Relaxed structures from a DFT study of interstitial F at the threading mixed (a+c) dislocation in GaN (P63mc)

They can include metastable forms and reference structures, such as a clean host or a free molecule. Learned potentials proposed many of the starting structures, and made any amorphous part.

The defect in the dipole's cell (FGa336N336, charge +2, net moment 1 μB), relaxed in r2SCAN:
673
Lattice="19.2073 -19.3712 2.4399 18.9034 19.3712 -3.2153 0 0 10.3674" pbc="T T T"
N 21.723 9.221 -1.782
N 17 11.967 -1.843
N 20.197 11.98 -1.754
N 23.355 12 -1.802
N 15.57 14.796 -1.766
N 18.772 14.757 -1.647
N 21.947 14.764 -1.638
Ga 28.042 7.471 -1.536
Ga 13.716 10.112 -1.504
Ga 15.308 7.268 -1.362
Ga 26.457 10.178 -1.39
N 20.64 17.536 -1.433
N 17.465 17.554 -1.443
Ga 16.92 10.096 -1.253
Ga 15.4 12.907 -1.27
Ga 26.618 4.738 -1.157
Ga 24.913 7.441 -1.22
Ga 23.309 10.168 -1.189
Ga 24.952 12.926 -1.196
Ga 18.553 7.343 -1.136
Ga 21.755 7.401 -1.093
Ga 20.13 10.132 -1.145
Ga 18.609 12.888 -1.114
Ga 21.796 12.911 -1.091
Ga 23.485 4.683 -0.953
Ga 17.204 15.677 -0.983
Ga 20.322 4.621 -0.918
Ga 20.39 15.671 -0.934
Ga 28.625 2.075 -0.83
Ga 35.329 0.954 -0.662
Ga 32.149 1.218 -0.672
Ga 25.391 2.007 -0.713
Ga 19.091 18.443 -0.718
Ga 19.124 1.829 -0.629
Ga 22.267 1.89 -0.642
N 32.599 4.82 -0.431
Ga 24.147 -0.854 -0.336
Ga 27.076 -0.562 -0.31
N 7.08 4.645 -0.273
Ga 34.166 3.765 -0.154
Ga 12.85 0.536 -0.131
N 10.359 4.574 -0.099
Ga 9.883 0.843 0.029
Ga 3.569 0.922 0.045
Ga 6.734 0.916 0.037
N 8.866 7.396 -0.04
Ga 26.293 -3.599 0.062
N 10.535 10.192 0.148
N 29.527 4.842 0.222
N 12.126 7.311 0.248
N 31.587 -4.528 0.339
Ga 16.802 -3.8 0.307
Ga 5.444 3.697 0.264
Ga 8.655 3.664 0.338
Ga 28.094 -6.339 0.415
N 13.735 4.394 0.424
N 27.972 7.495 0.405
Ga 7.211 6.468 0.467
N 13.742 10.146 0.467
Ga 29.899 -3.643 0.595
Ga 11.931 3.568 0.568
Ga 31.198 4.241 0.627
N 15.337 7.266 0.61
N 26.409 10.198 0.553
N 12.215 -4.765 0.712
Ga 10.431 6.405 0.662
N 24.89 7.429 0.725
N 16.931 10.108 0.711
N 15.396 12.94 0.695
Ga 15.41 -6.587 0.819
N 26.586 4.705 0.785
N 18.569 7.326 0.826
N 20.124 10.135 0.81
N 23.284 10.175 0.76
N 18.589 12.911 0.845
N 24.903 12.956 0.752
Ga 31.383 -6.414 0.853
N 30.344 -1.568 0.909
N 17.125 4.498 0.928
Ga 29.597 6.656 0.852
N 21.759 7.381 0.86
Ga 12.095 9.183 0.909
N 21.762 12.933 0.862
N 33.496 -1.723 0.969
N 20.355 4.583 1.041
N 23.512 4.635 0.997
Ga 13.68 6.276 1.04
Ga 28.02 9.302 1.038
N 17.148 15.712 0.977
N 20.338 15.705 1.021
N 28.712 2.025 1.127
Ga 13.732 12.009 1.14
N 7.563 -7.377 1.219
Ga 13.858 -4.057 1.173
N 25.499 1.895 1.243
Ga 15.298 9.151 1.218
N 19.034 18.486 1.236
Ga 12.288 -6.576 1.317
N 9.236 -4.659 1.253
Ga 33.203 -3.62 1.284
N 35.327 0.991 1.296
N 32.093 1.163 1.279
N 16.007 1.638 1.346
N 19.163 1.782 1.329
N 22.327 1.844 1.315
Ga 26.498 6.557 1.288
Ga 24.884 9.265 1.324
Ga 28.183 3.866 1.356
Ga 16.959 6.39 1.412
Ga 18.526 9.192 1.413
Ga 21.725 9.233 1.449
Ga 16.964 11.963 1.377
Ga 23.353 12.001 1.433
Ga 15.482 14.771 1.437
Ga 10.702 -9.227 1.476
N 6.174 -4.6 1.485
Ga 20.19 6.453 1.545
Ga 23.367 6.498 1.505
Ga 20.177 11.976 1.474
N 11.204 -1.98 1.554
N 24.236 -0.906 1.616
N 27.396 -0.822 1.567
Ga 15.583 3.512 1.576
Ga 18.728 14.738 1.574
Ga 21.92 14.751 1.592
N 8.063 -1.842 1.675
N 14.763 -1.368 1.694
N 17.902 -1.056 1.715
N 21.078 -0.958 1.656
Ga 35.132 -0.896 1.721
Ga 31.965 -0.778 1.729
Ga 18.798 3.654 1.739
Ga 25.12 3.765 1.661
Ga 9.175 -6.494 1.763
Ga 10.84 -3.818 1.837
N 4.903 -1.825 1.754
N 12.832 0.572 1.798
Ga 21.982 3.712 1.757
N 34.102 3.787 1.779
Ga 17.423 17.522 1.774
Ga 20.606 17.513 1.792
N 19.889 -3.747 2.016
N 23.055 -3.7 1.951
N 26.288 -3.661 2.018
N 3.59 0.947 2
N 6.757 0.946 1.991
N 9.898 0.888 1.981
Ga 23.955 0.975 2.031
Ga 27.178 1.107 1.969
N 23.067 -14.722 2.121
Ga 7.778 -3.701 2.124
Ga 17.66 0.831 2.097
Ga 20.792 0.918 2.07
Ga 30.474 1.915 2.078
Ga 33.801 1.915 2.068
N 19.894 -14.725 2.177
N 21.638 -6.483 2.193
N 24.837 -6.446 2.198
N 16.783 -3.882 2.244
Ga 4.648 -3.685 2.249
Ga 14.653 0.577 2.243
N 5.467 3.725 2.222
N 21.632 -11.978 2.266
N 24.831 -11.964 2.262
N 23.279 -9.216 2.271
N 26.495 -9.199 2.349
Ga 28.985 -1.809 2.313
N 8.685 3.705 2.301
N 16.773 -14.67 2.359
N 18.475 -11.974 2.414
N 20.101 -9.247 2.353
N 18.487 -6.537 2.364
N 28.069 -6.434 2.378
Ga 19.546 -1.883 2.433
Ga 22.699 -1.831 2.379
Ga 25.847 -1.781 2.354
Ga 12.877 -1.395 2.397
Ga 9.709 -0.998 2.379
Ga 6.526 -0.925 2.446
N 31.046 3.783 2.432
N 7.234 6.494 2.428
Ga 19.607 -18.455 2.511
N 29.592 -3.736 2.483
Ga 16.388 -2.038 2.524
Ga 3.355 -0.92 2.485
N 11.962 3.6 2.526
N 16.949 -9.254 2.601
N 10.465 6.433 2.629
Ga 21.475 -15.685 2.715
N 15.351 -11.924 2.718
Ga 21.5 -4.619 2.69
Ga 24.679 -4.574 2.684
Ga 11.563 1.7 2.715
Ga 2.04 1.845 2.724
Ga 8.385 1.821 2.726
Ga 5.212 1.854 2.709
Ga 18.336 -15.685 2.815
N 15.353 -6.561 2.757
N 31.376 -6.368 2.813
Ga 32.696 4.66 2.839
N 29.548 6.554 2.788
Ga 20.065 -12.922 2.929
Ga 23.225 -12.907 2.854
Ga 21.703 -10.152 2.937
Ga 24.878 -10.128 2.927
Ga 20.098 -7.411 2.947
Ga 23.247 -7.366 2.856
Ga 26.445 -7.345 2.937
Ga 18.397 -4.683 2.85
Ga 27.913 -4.579 2.883
Ga 7.099 4.616 2.949
N 12.121 9.197 2.881
N 13.798 -9.236 2.989
N 13.74 -3.78 2.992
N 13.735 6.294 3.018
N 27.978 9.258 2.977
Ga 18.559 -10.167 3.104
Ga 28.09 -10.124 3.072
Ga 10.36 4.53 3.113
N 13.729 12.062 3.109
Ga 16.943 -12.894 3.151
N 12.211 -11.885 3.173
Ga 16.98 -7.438 3.222
Ga 29.698 -7.309 3.217
N 33.121 -3.586 3.242
N 26.45 6.504 3.231
Ga 8.852 7.378 3.178
N 15.318 9.164 3.187
N 12.226 -6.523 3.257
Ga 15.328 -4.722 3.318
N 28.094 3.761 3.303
N 24.86 9.244 3.27
N 16.975 11.985 3.341
Ga 15.428 -10.131 3.424
N 10.644 -9.198 3.418
Ga 31.38 -4.497 3.445
N 16.982 6.376 3.376
N 18.537 9.191 3.373
N 21.72 9.221 3.401
Ga 10.496 10.186 3.363
N 20.188 11.984 3.43
N 23.351 12.002 3.382
N 15.497 14.827 3.408
N 15.534 3.518 3.519
Ga 29.67 4.79 3.492
N 20.182 6.43 3.501
N 23.337 6.465 3.453
Ga 12.082 7.29 3.458
N 18.751 14.762 3.533
N 21.939 14.765 3.545
Ga 13.856 -12.761 3.561
N 25.056 3.715 3.603
Ga 13.85 -7.437 3.652
N 9.114 -6.456 3.706
N 35.076 -0.845 3.675
N 31.998 -0.643 3.679
N 18.761 3.622 3.697
N 21.937 3.667 3.71
Ga 13.757 4.411 3.654
Ga 28.038 7.474 3.651
Ga 13.692 10.146 3.674
N 20.635 17.537 3.748
N 17.453 17.563 3.733
Ga 12.275 -10.088 3.843
N 10.745 -3.736 3.772
Ga 15.3 7.28 3.82
Ga 26.455 10.179 3.794
N 27.044 1.049 3.895
N 30.273 1.387 3.9
Ga 16.909 10.107 3.928
Ga 15.367 12.931 3.91
Ga 12.361 -4.72 3.959
N 17.612 0.788 4.046
N 20.737 0.866 4.022
N 23.881 0.918 3.983
N 33.815 2.048 4.016
Ga 26.608 4.744 4.028
Ga 18.549 7.348 4.047
Ga 24.91 7.444 3.964
Ga 20.125 10.135 4.037
Ga 23.307 10.169 3.994
Ga 24.95 12.926 3.988
Ga 10.719 -7.403 4.109
N 7.709 -3.652 4.069
Ga 17.075 4.552 4.14
Ga 21.753 7.401 4.09
Ga 18.597 12.893 4.07
Ga 21.791 12.912 4.093
N 4.589 -3.645 4.199
Ga 33.424 -1.777 4.158
N 14.614 0.546 4.175
Ga 23.486 4.676 4.227
Ga 17.189 15.69 4.197
Ga 20.383 15.673 4.248
N 22.638 -1.885 4.331
N 25.767 -1.832 4.296
N 28.868 -1.69 4.261
N 12.824 -1.327 4.332
N 9.649 -0.946 4.338
Ga 20.32 4.621 4.264
N 19.492 -1.941 4.386
N 3.297 -0.879 4.439
N 6.465 -0.877 4.401
Ga 28.568 2.124 4.366
N 19.618 -18.427 4.467
Ga 7.584 -7.371 4.461
Ga 9.263 -4.682 4.497
N 16.385 -2.118 4.474
Ga 30.272 -0.481 4.55
Ga 35.329 0.946 4.521
Ga 32.207 1.202 4.511
Ga 22.268 1.886 4.539
Ga 25.403 1.97 4.459
Ga 19.092 18.449 4.464
N 21.447 -4.662 4.643
N 24.642 -4.605 4.645
Ga 15.978 1.714 4.568
Ga 19.122 1.829 4.553
N 21.487 -15.661 4.669
Ga 6.163 -4.613 4.722
Ga 27.226 -0.707 4.721
N 11.501 1.786 4.673
N 1.989 1.887 4.677
N 5.165 1.896 4.664
N 8.345 1.872 4.682
N 18.326 -15.66 4.765
N 23.234 -12.887 4.809
N 23.232 -7.378 4.812
N 18.319 -4.745 4.796
N 27.874 -4.543 4.847
Ga 11.15 -2.069 4.787
Ga 24.162 -0.861 4.848
N 32.553 4.756 4.765
N 20.053 -12.908 4.879
N 21.691 -10.149 4.889
N 24.889 -10.114 4.887
N 20.054 -7.433 4.895
N 26.459 -7.332 4.906
Ga 8.03 -1.876 4.902
Ga 14.73 -1.287 4.931
Ga 17.869 -0.995 4.937
Ga 21.028 -0.917 4.882
N 7.08 4.649 4.911
N 18.52 -10.175 5.05
N 28.114 -10.107 5.038
Ga 4.872 -1.847 4.982
Ga 34.159 3.75 5.035
N 16.896 -12.894 5.095
Ga 12.848 0.537 5.052
N 10.357 4.578 5.085
N 8.868 7.409 5.146
Ga 18.077 -17.525 5.22
N 16.909 -7.478 5.165
N 29.713 -7.284 5.193
Ga 19.859 -3.71 5.249
Ga 22.998 -3.67 5.176
Ga 26.181 -3.606 5.231
Ga 9.882 0.844 5.213
Ga 3.566 0.922 5.229
Ga 6.732 0.917 5.221
N 15.21 -4.815 5.256
Ga 29.466 -3.569 5.323
N 10.54 10.226 5.335
Ga 19.944 -14.764 5.411
Ga 23.102 -14.751 5.35
N 15.361 -10.174 5.366
Ga 21.627 -6.463 5.425
Ga 24.805 -6.425 5.422
N 31.253 -4.387 5.404
Ga 5.443 3.699 5.447
N 29.559 4.811 5.424
N 12.124 7.32 5.432
N 13.757 -12.875 5.501
Ga 21.66 -11.993 5.499
Ga 24.84 -11.975 5.489
Ga 23.28 -9.213 5.5
Ga 16.797 -3.8 5.491
Ga 8.654 3.666 5.522
Ga 16.834 -14.746 5.591
Ga 20.121 -9.245 5.59
Ga 26.48 -9.191 5.573
N 13.775 -7.48 5.592
Ga 18.501 -6.514 5.605
Ga 28.024 -6.385 5.616
N 13.731 4.397 5.606
N 27.984 7.484 5.589
N 13.744 10.153 5.643
Ga 18.519 -12.003 5.652
Ga 7.214 6.474 5.652
N 26.413 10.193 5.737
N 12.212 -10.136 5.782
Ga 16.99 -9.274 5.845
Ga 11.929 3.57 5.751
Ga 10.431 6.41 5.846
N 15.335 7.269 5.791
N 12.213 -4.766 5.896
Ga 31.187 4.079 5.872
N 24.89 7.432 5.909
N 16.933 10.106 5.892
N 23.285 10.175 5.944
N 15.417 12.943 5.876
N 24.907 12.954 5.936
Ga 15.403 -11.984 5.967
N 10.654 -7.43 6.048
Ga 15.407 -6.587 6.003
Ga 31.292 -6.305 5.998
N 26.585 4.714 5.97
Ga 29.611 6.631 6.036
N 18.568 7.326 6.009
N 21.755 7.385 6.042
N 20.124 10.135 5.993
N 18.598 12.911 6.028
N 21.767 12.932 6.046
N 33.463 -1.671 6.126
N 17.121 4.499 6.11
Ga 12.097 9.193 6.092
Ga 13.854 -9.266 6.234
N 20.348 4.586 6.223
N 23.497 4.65 6.176
Ga 13.679 6.279 6.223
Ga 28.026 9.293 6.221
N 17.203 15.72 6.155
N 20.357 15.707 6.202
N 28.625 2.043 6.301
Ga 13.755 12.007 6.311
Ga 12.282 -11.923 6.415
N 7.561 -7.377 6.403
N 9.234 -4.659 6.436
Ga 13.855 -4.056 6.359
N 32.233 1.341 6.44
N 25.431 1.941 6.414
Ga 15.301 9.15 6.399
N 19.062 18.492 6.417
Ga 12.287 -6.576 6.501
Ga 33.182 -3.537 6.498
N 30.294 -0.445 6.473
N 35.342 1.02 6.485
N 16.003 1.638 6.529
N 19.153 1.783 6.512
N 22.303 1.851 6.495
Ga 26.5 6.562 6.472
Ga 24.885 9.267 6.508
Ga 28.183 3.877 6.559
Ga 16.957 6.39 6.595
Ga 18.527 9.19 6.596
Ga 21.725 9.234 6.633
Ga 16.977 11.956 6.56
Ga 23.356 12 6.616
Ga 15.574 14.761 6.636
Ga 10.702 -9.228 6.661
N 6.171 -4.599 6.669
N 11.203 -1.98 6.737
N 27.166 -0.683 6.665
Ga 20.188 6.455 6.728
Ga 23.362 6.507 6.688
Ga 20.183 11.974 6.657
N 21.057 -0.956 6.838
N 24.187 -0.892 6.804
Ga 15.583 3.512 6.761
Ga 25.1 3.794 6.838
Ga 18.76 14.735 6.76
Ga 21.932 14.749 6.776
Ga 9.174 -6.495 6.947
N 4.9 -1.825 6.937
N 8.061 -1.842 6.859
N 14.759 -1.37 6.878
N 17.893 -1.057 6.899
Ga 35.148 -0.865 6.903
Ga 18.793 3.655 6.922
Ga 21.974 3.718 6.94
Ga 10.838 -3.818 7.021
Ga 28.827 -1.393 7.042
Ga 32.114 -0.591 6.966
N 12.83 0.571 6.982
N 34.133 3.847 6.971
Ga 17.468 17.524 6.965
Ga 20.623 17.514 6.978
N 23.038 -3.697 7.136
Ga 27.069 1.177 7.129
Ga 30.369 1.535 7.147
N 18.028 -17.474 7.174
N 19.882 -3.749 7.201
N 26.236 -3.608 7.201
N 3.592 0.947 7.184
N 6.757 0.947 7.175
N 9.897 0.888 7.165
Ga 23.921 0.987 7.211
N 23.066 -14.719 7.306
Ga 7.776 -3.701 7.307
N 29.271 -3.237 7.347
Ga 17.654 0.831 7.281
Ga 20.778 0.92 7.253
Ga 33.844 1.995 7.287
N 19.889 -14.727 7.361
N 24.834 -11.954 7.448
N 21.637 -6.483 7.377
N 24.84 -6.43 7.382
N 16.78 -3.885 7.429
Ga 4.644 -3.685 7.432
Ga 14.651 0.576 7.426
N 5.469 3.727 7.405
N 16.759 -14.681 7.535
N 21.631 -11.977 7.45
N 20.099 -9.25 7.537
N 23.282 -9.212 7.455
N 26.507 -9.167 7.538
N 18.485 -6.542 7.548
Ga 25.796 -1.738 7.544
N 8.685 3.705 7.484
N 18.469 -11.98 7.597
N 28.095 -6.329 7.587
Ga 19.534 -1.884 7.617
Ga 22.671 -1.829 7.558
Ga 12.875 -1.394 7.58
Ga 9.708 -0.999 7.562
Ga 6.525 -0.925 7.629
N 7.237 6.497 7.611
Ga 19.604 -18.458 7.694
Ga 16.383 -2.04 7.708
Ga 3.354 -0.92 7.667
N 11.962 3.599 7.71
N 31.052 3.724 7.694
N 16.943 -9.264 7.786
N 10.466 6.432 7.812
Ga 21.473 -15.685 7.898
N 15.332 -11.948 7.907
N 15.352 -6.565 7.941
Ga 21.494 -4.621 7.876
Ga 24.666 -4.559 7.874
Ga 11.562 1.7 7.899
Ga 2.045 1.848 7.907
Ga 8.385 1.821 7.909
Ga 5.213 1.855 7.892
Ga 18.33 -15.688 7.997
Ga 23.227 -12.903 8.038
Ga 23.252 -7.36 8.04
N 31.406 -6.305 7.981
Ga 18.393 -4.687 8.035
Ga 32.675 4.678 8.009
N 29.549 6.55 7.972
Ga 20.063 -12.923 8.112
Ga 21.705 -10.151 8.121
Ga 24.887 -10.113 8.112
Ga 20.098 -7.413 8.13
Ga 26.464 -7.304 8.126
Ga 27.882 -4.455 8.066
Ga 7.1 4.618 8.132
N 12.131 9.188 8.064
N 13.796 -9.242 8.173
N 13.74 -3.783 8.178
N 30.349 -3.086 8.2
N 13.739 6.289 8.202
N 27.979 9.256 8.16
Ga 16.936 -12.902 8.334
Ga 18.557 -10.171 8.287
Ga 28.098 -10.106 8.256
Ga 10.36 4.529 8.297
N 13.793 11.998 8.284
N 12.209 -11.894 8.353
Ga 16.977 -7.445 8.405
Ga 29.731 -7.265 8.403
N 12.226 -6.526 8.44
N 33.273 -3.556 8.447
N 26.454 6.501 8.415
Ga 8.855 7.38 8.361
N 15.336 9.142 8.37
Ga 15.327 -4.727 8.502
N 28.099 3.738 8.502
N 24.862 9.242 8.454
Ga 10.507 10.18 8.545
Ga 15.42 -10.147 8.607
N 10.647 -9.202 8.602
Ga 29.682 4.766 8.647
N 16.988 6.369 8.56
N 23.337 6.469 8.637
Ga 12.085 7.284 8.641
N 18.546 9.184 8.556
Ga 13.832 -12.808 8.741
N 15.536 3.516 8.704
N 20.185 6.428 8.684
Ga 13.85 -7.443 8.836
Ga 31.608 -4.506 8.763
N 25.051 3.734 8.784
Ga 13.759 4.407 8.839
N 9.116 -6.458 8.89
N 35.145 -0.828 8.853
N 32.196 -0.584 8.876
N 18.764 3.62 8.881
N 21.939 3.67 8.894
Ga 12.276 -10.099 9.028
N 10.746 -3.738 8.956
Ga 12.361 -4.723 9.142
F 28.608 -1.274 9.065
N 27.023 1.097 9.099
N 30.245 1.185 9.063
N 17.615 0.787 9.23
N 20.739 0.867 9.207
N 23.884 0.93 9.17
N 33.795 2.068 9.248
Ga 10.72 -7.407 9.292
N 7.713 -3.653 9.252
Ga 17.078 4.548 9.325
N 4.597 -3.645 9.382
Ga 33.539 -1.777 9.382
N 14.616 0.545 9.359
N 22.643 -1.887 9.514
N 25.8 -1.802 9.503
N 12.826 -1.328 9.516
N 9.652 -0.947 9.521
Ga 7.587 -7.374 9.644
N 19.497 -1.94 9.572
N 3.308 -0.877 9.621
N 6.47 -0.878 9.585
Ga 30.441 -0.782 9.555
N 19.624 -18.423 9.65
Ga 9.265 -4.684 9.68
N 16.388 -2.118 9.658
N 21.471 -4.656 9.829
N 24.711 -4.579 9.837
Ga 15.98 1.712 9.753
N 5.168 1.895 9.847
N 21.492 -15.658 9.852
N 18.335 -15.649 9.947
Ga 6.169 -4.614 9.905
N 11.502 1.784 9.857
N 1.992 1.888 9.861
N 8.346 1.87 9.866
N 23.24 -12.881 9.992
N 23.253 -7.365 9.996
N 18.329 -4.742 9.98
N 28.121 -4.391 10.045
Ga 11.152 -2.07 9.971
N 20.059 -12.902 10.062
N 21.7 -10.142 10.073
N 24.904 -10.098 10.07
N 20.064 -7.427 10.078
N 26.504 -7.288 10.088
Ga 8.033 -1.877 10.086
Ga 14.732 -1.287 10.116
Ga 17.872 -0.995 10.122
Ga 21.031 -0.916 10.068
N 18.527 -10.166 10.232
N 28.124 -10.101 10.221
Ga 4.879 -1.848 10.166
N 16.909 -12.872 10.277
N 16.914 -7.473 10.348
Ga 18.091 -17.513 10.405
N 29.768 -7.28 10.374
N 15.215 -4.815 10.44
Ga 19.872 -3.709 10.432
Ga 23.032 -3.668 10.363
Ga 23.107 -14.747 10.533
N 15.365 -10.165 10.548
Ga 19.952 -14.758 10.594
Ga 21.639 -6.459 10.608
Ga 24.831 -6.411 10.607
N 13.76 -12.855 10.68
Ga 21.666 -11.987 10.682
Ga 24.846 -11.967 10.671
Ga 23.29 -9.204 10.684
Ga 16.856 -14.717 10.782
Ga 18.529 -11.991 10.836
Ga 20.129 -9.239 10.773
Ga 26.497 -9.172 10.755
N 13.777 -7.478 10.776
Ga 18.507 -6.511 10.788
N 12.213 -10.134 10.967
Ga 16.994 -9.269 11.026
Ga 15.405 -11.976 11.144
N 10.655 -7.429 11.231
Ga 13.855 -9.265 11.416
Ga 12.28 -11.923 11.596
N 18.03 -17.465 12.36
